Relaxed structures: Cmce Ga(001) on Amm2 BaTiO3(010)

5 cells of Ga(001) on 4 of BaTiO3(010), with [3-10] along [100]; the film is strained by +4.4% and +2.4% in the plane and −2.2% along its normal. The learned potential PET-MAD placed the film on the substrate, for up to three pairs of terminations. DFT then relaxed up to 6 Å on each side of the interface, with the rest of the substrate held and the rest of the film rigid, and the same atoms of each slab alone.

The interface (Ba28Ga60O84Ti28), relaxed in r2SCAN+rVV10:
200
Lattice="-7.9432 0 0 -3.9716 -11.3665 0 0 0 46.08" pbc="T T F"
O -9.931 -9.949 6.795
O -5.96 -9.949 6.795
O -5.959 -4.266 6.795
O -1.988 -4.266 6.795
Ba -11.912 -11.36 7.855
Ba -7.94 -11.36 7.855
Ba -7.94 -5.677 7.855
Ba -3.968 -5.677 7.855
Ti -9.919 -8.739 8.038
Ti -5.948 -8.739 8.038
O -7.948 -8.352 7.952
O -3.977 -8.352 7.952
Ti -5.948 -3.055 8.038
Ti -1.976 -3.055 8.038
O -7.948 -2.668 7.952
O -3.977 -2.668 7.952
O -9.932 -6.934 9.338
O -5.961 -6.934 9.338
O -5.961 -1.251 9.338
O -1.989 -1.251 9.338
O -9.928 -9.854 9.458
O -5.957 -9.854 9.458
O -5.957 -4.17 9.458
O -1.985 -4.17 9.458
O -7.946 -11.302 10.788
O -3.975 -11.302 10.788
Ba -7.94 -8.512 10.838
Ba -3.969 -8.512 10.838
Ti -9.923 -5.767 10.784
Ti -5.951 -5.767 10.784
O -7.946 -5.618 10.788
O -3.975 -5.618 10.788
Ba -7.94 -2.829 10.838
Ba -3.969 -2.829 10.838
Ti -5.951 -0.084 10.784
Ti -1.98 -0.084 10.784
O -9.929 -9.854 12.248
O -5.957 -9.854 12.248
O -9.929 -7.012 12.201
O -5.957 -7.012 12.201
O -5.957 -4.17 12.248
O -1.986 -4.17 12.248
O -5.957 -1.329 12.201
O -1.986 -1.329 12.201
Ba -7.943 -11.359 13.642
Ba -3.972 -11.359 13.642
Ti -9.929 -8.584 13.642
Ti -5.957 -8.584 13.642
O -7.943 -8.447 13.642
O -3.972 -8.447 13.642
Ba -7.943 -5.676 13.642
Ba -3.972 -5.676 13.642
Ti -5.957 -2.9 13.642
Ti -1.986 -2.9 13.642
O -7.943 -2.764 13.642
O -3.972 -2.764 13.642
O -9.929 -9.854 15.036
O -5.957 -9.854 15.036
O -5.957 -4.17 15.036
O -1.986 -4.17 15.036
O -9.929 -7.012 15.082
O -5.957 -7.012 15.082
O -5.957 -1.329 15.082
O -1.986 -1.329 15.082
O -7.943 -11.289 16.476
O -3.972 -11.289 16.476
Ba -7.943 -8.517 16.476
Ba -3.972 -8.517 16.476
Ti -9.929 -5.742 16.476
Ti -5.957 -5.742 16.476
O -7.943 -5.606 16.476
O -3.972 -5.606 16.476
Ba -7.943 -2.834 16.476
Ba -3.972 -2.834 16.476
Ti -5.957 -0.059 16.476
Ti -1.986 -0.059 16.476
O -9.929 -9.854 17.916
O -5.957 -9.854 17.916
O -9.929 -7.012 17.87
O -5.957 -7.012 17.87
O -5.957 -4.17 17.916
O -1.986 -4.17 17.916
O -5.957 -1.329 17.87
O -1.986 -1.329 17.87
Ba -7.943 -11.359 19.31
Ba -3.972 -11.359 19.31
Ti -9.929 -8.584 19.31
Ti -5.957 -8.584 19.31
O -7.943 -8.447 19.31
O -3.972 -8.447 19.31
Ba -7.943 -5.676 19.31
Ba -3.972 -5.676 19.31
Ti -5.957 -2.9 19.31
Ti -1.986 -2.9 19.31
O -7.943 -2.764 19.31
O -3.972 -2.764 19.31
O -9.929 -9.858 20.7
O -5.959 -9.871 20.718
O -5.966 -4.186 20.714
O -1.994 -4.161 20.717
O -9.933 -7.007 20.782
O -5.964 -7.017 20.809
O -5.96 -1.333 20.819
O -1.991 -1.332 20.796
Ba -7.951 -8.481 22.113
Ba -3.934 -8.481 22.106
Ti -5.919 -5.697 22.134
Ba -7.941 -2.782 22.11
Ba -3.972 -2.785 22.108
Ti -1.934 -0.018 22.13
O -7.955 -11.275 22.186
O -4.003 -11.283 22.184
Ti -9.88 -5.725 22.153
O -7.969 -5.579 22.176
O -4.01 -5.579 22.18
Ti -5.9 -0.007 22.195
O -9.949 -9.795 23.486
O -5.965 -9.826 23.531
O -5.976 -4.101 23.526
O -9.949 -6.919 23.597
O -1.983 -4.148 23.581
O -5.992 -6.876 23.679
O -5.937 -1.206 23.692
O -1.98 -1.242 23.662
Ti -5.896 -8.545 24.789
Ti -2.041 -2.863 24.843
Ti -9.867 -8.582 24.924
O -7.993 -8.336 24.893
O -4.012 -8.339 24.883
Ti -6.006 -2.898 24.857
O -3.952 -2.656 24.928
O -7.892 -2.614 24.939
Ba -7.894 -11.262 25.124
Ba -4 -11.262 25.108
Ba -7.97 -5.597 25.119
Ba -3.943 -5.606 25.063
O -9.953 -9.956 26.14
O -5.969 -4.14 26.247
O -6.001 -9.606 26.276
O -1.93 -3.882 26.353
Ga -9.932 -7.064 27.547
Ga -9.946 -10.554 28
Ga -5.856 -8.739 27.984
Ga -1.813 -4.604 28.101
Ga -5.369 -4.022 28.062
Ga -4.854 -1.549 28.333
Ga -4.466 -6.565 28.475
Ga -2.301 -1.338 28.506
Ga -4.444 -10.926 28.735
Ga -8.389 -8.732 28.723
Ga -6.452 -5.583 30.05
Ga -10.498 -7.783 30.112
Ga -6.616 -10.131 30.22
Ga -2.389 -3.364 30.255
Ga -6.69 -1.032 30.282
Ga -7.643 -3.337 30.682
Ga -3.9 -0.948 30.746
Ga -7.721 -7.624 30.922
Ga -3.755 -5.434 30.856
Ga -3.643 -9.903 30.967
Ga -9.698 -6.466 32.342
Ga -5.727 -4.201 32.336
Ga -1.768 -1.907 32.319
Ga -9.657 -11.027 32.395
Ga -5.701 -8.764 32.351
Ga -4.511 -11.202 33.048
Ga -8.482 -8.929 33.048
Ga -4.511 -6.656 33.048
Ga -8.482 -4.382 33.048
Ga -4.511 -2.109 33.048
Ga -6.498 -10.065 34.526
Ga -10.47 -7.792 34.526
Ga -6.498 -5.518 34.526
Ga -2.527 -3.245 34.526
Ga -6.498 -0.972 34.526
Ga -3.705 -9.912 35.18
Ga -7.676 -7.638 35.18
Ga -3.705 -5.365 35.18
Ga -7.676 -3.092 35.18
Ga -3.705 -0.818 35.18
Ga -9.827 -11.135 36.813
Ga -5.855 -8.861 36.813
Ga -9.827 -6.588 36.813
Ga -5.855 -4.315 36.813
Ga -1.884 -2.041 36.813
Ga -4.67 -11.226 37.289
Ga -8.641 -8.953 37.289
Ga -4.67 -6.68 37.289
Ga -8.641 -4.407 37.289
Ga -4.67 -2.133 37.289
Ga -11.069 -10.107 39.235
Ga -7.098 -7.833 39.235
Ga -3.126 -5.56 39.235
Ga -7.098 -3.287 39.235
Ga -3.126 -1.013 39.235
Ga -5.941 -10.072 39.284
Ga -9.912 -7.798 39.284
Ga -5.941 -5.525 39.284
Ga -1.969 -3.252 39.284
Ga -5.941 -0.979 39.284

The strained slab of Cmce Ga(001) alone (Ga60), relaxed in r2SCAN+rVV10:
60
Lattice="-7.9432 0 0 -3.9716 -11.3665 0 0 0 24" pbc="T T F"
Ga -9.11 -11.211 6.628
Ga -4 -11.18 6.562
Ga -7.97 -8.907 6.562
Ga -5.139 -8.938 6.628
Ga -9.111 -6.665 6.628
Ga -3.998 -6.633 6.561
Ga -7.971 -4.36 6.561
Ga -5.139 -4.392 6.629
Ga -4 -2.087 6.562
Ga -1.168 -2.118 6.629
Ga -6.681 -10.128 8.495
Ga -10.653 -7.855 8.495
Ga -6.682 -5.581 8.495
Ga -2.71 -3.308 8.495
Ga -6.681 -1.035 8.494
Ga -3.854 -10.031 9.009
Ga -7.826 -7.758 9.009
Ga -3.855 -5.484 9.009
Ga -7.826 -3.211 9.009
Ga -3.854 -0.938 9.009
Ga -9.623 -11.037 10.583
Ga -5.652 -8.764 10.583
Ga -9.623 -6.491 10.583
Ga -5.652 -4.218 10.583
Ga -1.68 -1.944 10.583
Ga -4.488 -11.196 11.259
Ga -8.46 -8.923 11.259
Ga -4.488 -6.649 11.259
Ga -8.46 -4.376 11.259
Ga -4.488 -2.103 11.259
Ga -6.476 -10.058 12.736
Ga -10.447 -7.785 12.736
Ga -6.476 -5.512 12.736
Ga -2.504 -3.239 12.736
Ga -6.476 -0.965 12.736
Ga -3.682 -9.905 13.39
Ga -7.654 -7.632 13.39
Ga -3.682 -5.359 13.39
Ga -7.654 -3.085 13.39
Ga -3.682 -0.812 13.39
Ga -9.804 -11.128 15.024
Ga -5.832 -8.855 15.024
Ga -9.804 -6.582 15.024
Ga -5.832 -4.308 15.024
Ga -1.861 -2.035 15.024
Ga -4.647 -11.22 15.499
Ga -8.618 -8.947 15.499
Ga -4.647 -6.673 15.499
Ga -8.618 -4.4 15.499
Ga -4.647 -2.127 15.499
Ga -11.046 -10.1 17.445
Ga -7.075 -7.827 17.445
Ga -3.103 -5.554 17.445
Ga -7.075 -3.28 17.445
Ga -3.103 -1.007 17.445
Ga -5.918 -10.065 17.495
Ga -9.89 -7.792 17.495
Ga -5.918 -5.519 17.495
Ga -1.947 -3.245 17.495
Ga -5.918 -0.972 17.495
